Relaxed structures from a DFT study of one Cl atom on free-standing monolayer h-BN with a divacancy

They can include metastable forms, forms that only their symmetry keeps from distorting, and reference structures, such as a clean host or a free molecule. Many lattices were held, and may come from another functional. Learned potentials proposed many of the starting structures, and made any amorphous part.

A sheet (35 B, 1 Cl and 35 N atoms, net moment 1 μB), relaxed in r2SCAN+rVV10:
71
Lattice="14.9898 0 0 -7.4949 12.9816 0 0 0 14" pbc="T T F"
B 9.362 0.368 6.226
N 6.856 1.809 6.249
N 9.35 1.811 6.189
N 11.841 1.818 6.222
B 8.11 2.53 6.203
B 10.608 2.529 6.191
N 8.104 3.975 6.196
N 10.601 3.978 6.188
B 6.859 4.693 6.227
B 9.358 4.692 6.201
B 11.856 4.689 6.222
N -3.136 6.139 6.246
N 9.355 6.139 6.246
B 6.867 0.368 6.282
B 11.877 0.373 6.279
B 5.615 2.534 6.296
B 13.11 2.509 6.277
N -1.891 3.978 6.255
N 3.111 3.974 6.336
N 5.607 3.973 6.255
B -0.643 4.687 6.297
B 1.849 4.691 6.34
B 4.359 4.696 6.28
N -0.638 6.138 6.277
N 1.859 6.136 6.297
N 4.358 6.137 6.268
N 6.857 6.138 6.255
B 10.609 6.849 6.28
B -1.885 6.854 6.276
B 0.608 6.857 6.289
B 3.107 6.86 6.287
B 5.607 6.857 6.281
B 8.108 6.851 6.295
N -1.888 8.302 6.318
N 0.611 8.301 6.288
N 3.11 8.303 6.298
N 5.609 8.3 6.338
B -0.635 9.02 6.31
B 1.861 9.025 6.29
B 4.357 9.034 6.342
N -0.639 10.464 6.319
N 1.86 10.464 6.28
B 0.616 11.186 6.279
B 3.114 11.194 6.3
N 0.61 12.627 6.25
N 3.104 12.629 6.258
N -0.654 1.843 6.376
N 4.364 1.81 6.409
B 3.122 2.546 6.448
N 0.61 3.969 6.374
N -4.381 8.296 6.372
N 8.109 8.296 6.409
B -3.13 9.015 6.394
B 6.85 9.003 6.449
N 4.362 10.468 6.376
B -1.878 11.184 6.394
N -1.881 12.626 6.372
N 5.572 12.625 6.377
B 4.389 0.374 6.477
B 0.562 2.506 6.471
B 9.365 8.992 6.478
N -3.135 10.464 6.488
B 5.605 11.24 6.472
N 1.874 1.821 6.645
N 6.855 10.447 6.645
N -5.617 10.438 6.709
B -4.362 11.172 6.663
N -4.354 12.625 6.708
B 2.018 0.467 6.917
B 8.099 10.999 6.918
Cl -6.905 12.641 7.812

A sheet (35 B, 1 Cl and 35 N atoms, net moment 1 μB), relaxed in r2SCAN+rVV10:
71
Lattice="14.9898 0 0 -7.4949 12.9816 0 0 0 14" pbc="T T F"
N 5.521 12.522 6.404
N 6.834 10.391 6.523
B 5.556 11.144 6.48
B 6.847 8.954 6.614
N 4.324 10.404 6.586
B 11.901 0.341 6.74
N 5.602 8.254 6.656
N 8.115 8.27 6.72
B 4.344 8.981 6.674
B 8.051 11.037 6.728
B 3.102 11.166 6.71
B 5.619 6.827 6.813
B 8.126 6.825 6.819
N 3.102 8.279 6.813
B 9.357 8.992 6.801
N -5.65 10.46 6.835
N 1.849 10.452 6.809
N 3.118 12.606 6.775
B 9.379 0.35 6.889
N 9.392 1.792 6.946
N 4.373 6.127 6.948
N 6.876 6.114 6.854
N 9.377 6.116 6.903
B 10.619 6.842 6.931
B 3.118 6.852 6.949
N -4.384 8.294 6.89
B -3.142 9.024 6.949
B 1.856 9.013 6.856
B 0.61 11.18 6.901
N 0.62 12.619 6.934
B 6.877 0.363 7.022
N 6.885 1.802 7.047
N 11.913 1.776 7
B 8.147 2.514 6.991
B 10.663 2.498 6.991
N 8.137 3.956 6.975
N 10.638 3.951 7.024
B 6.888 4.676 6.966
B 9.391 4.668 6.965
N -3.124 6.133 7.019
B -1.882 6.862 7.04
N -1.894 8.309 6.987
N 0.606 8.303 6.958
B -0.642 9.024 6.967
N -3.158 10.477 6.981
N -0.649 10.467 6.955
B -4.403 11.195 6.988
B -1.892 11.189 7.006
Cl -7.225 12.815 7.033
B 5.645 2.53 7.12
N 5.637 3.968 7.07
B 4.39 4.7 7.096
B 11.882 4.682 7.073
N -0.632 6.154 7.12
N 1.874 6.153 7.09
B 0.616 6.866 7.059
N -4.392 12.643 7.144
N -1.882 12.63 7.065
B 4.383 0.381 7.158
N 4.388 1.818 7.224
N -1.864 3.979 7.19
B -0.624 4.713 7.234
B 1.887 4.727 7.242
B 1.96 0.49 7.271
B 13.155 2.506 7.253
B 3.161 2.575 7.327
N 3.146 4.002 7.26
N 1.912 1.87 7.448
N 0.646 4.035 7.351
B 0.618 2.601 7.491
N -0.588 1.94 7.596
